Relaxed point defects in AlGaAs2 (I-42d)

Each is one defect in a periodic cell, named by the atoms that it adds and removes. Nearby atoms may have rearranged, and its site needn't be the most stable one. Unless it was free, the lattice is the bulk crystal's, which may come from another functional.

Ge in place of one Al atom (Al11As24Ga12Ge, charge -1), relaxed in r2SCAN:
48
Lattice="2.8359 -8.5077 -5.676 2.8359 8.5077 -5.676 8.5077 -2.8359 5.676" pbc="T T T"
Al 5.658 -2.851 -8.5
As 4.245 -4.277 -7.095
As 7.088 -1.427 -7.108
As 4.257 1.421 -7.088
Ga 5.675 -5.681 -5.676
Al 8.516 -2.823 -5.681
Ga 5.686 -0.007 -5.684
Ga 5.689 5.639 -5.685
As 7.107 -4.239 -4.267
As 4.265 -1.428 -4.276
As 9.928 -1.41 -4.255
As 7.099 1.422 -4.261
As 4.241 4.251 -4.255
As 4.298 -7.044 -4.204
As 12.707 -4.302 -4.182
Al 2.853 -0.018 -2.864
Ga 5.67 -8.513 -2.847
Al 2.845 -5.675 -2.834
Al 8.494 -5.672 -2.846
Ga 5.674 -2.844 -2.847
Ga 11.33 -2.836 -2.815
Al 8.511 0.005 -2.836
Ga 5.678 2.843 -2.839
As 9.847 -9.821 -1.462
As 1.526 -1.485 -1.464
As 7.066 -7.053 -1.43
As 4.279 -4.272 -1.419
As 9.903 -4.269 -1.403
As 7.085 -1.416 -1.419
As 4.251 1.415 -1.43
As 9.928 1.426 -1.413
As 7.097 4.274 -1.431
Ga 8.473 -8.468 -0.014
Al 5.678 -5.665 -0.009
Al 11.336 -5.692 -0.005
Ga 8.484 -2.851 0.003
Al 5.65 -0.011 -0.01
Al 11.335 -0.008 0.005
Ga 8.495 2.845 0
As 9.928 -7.111 1.423
As 7.079 -4.248 1.446
As 4.236 -1.422 1.403
As 9.913 -1.43 1.424
As 7.058 1.428 1.396
Ga 8.533 -5.667 2.829
Al 5.667 -2.799 2.826
Ga 8.479 0.015 2.807
Ge 8.497 -2.849 5.636
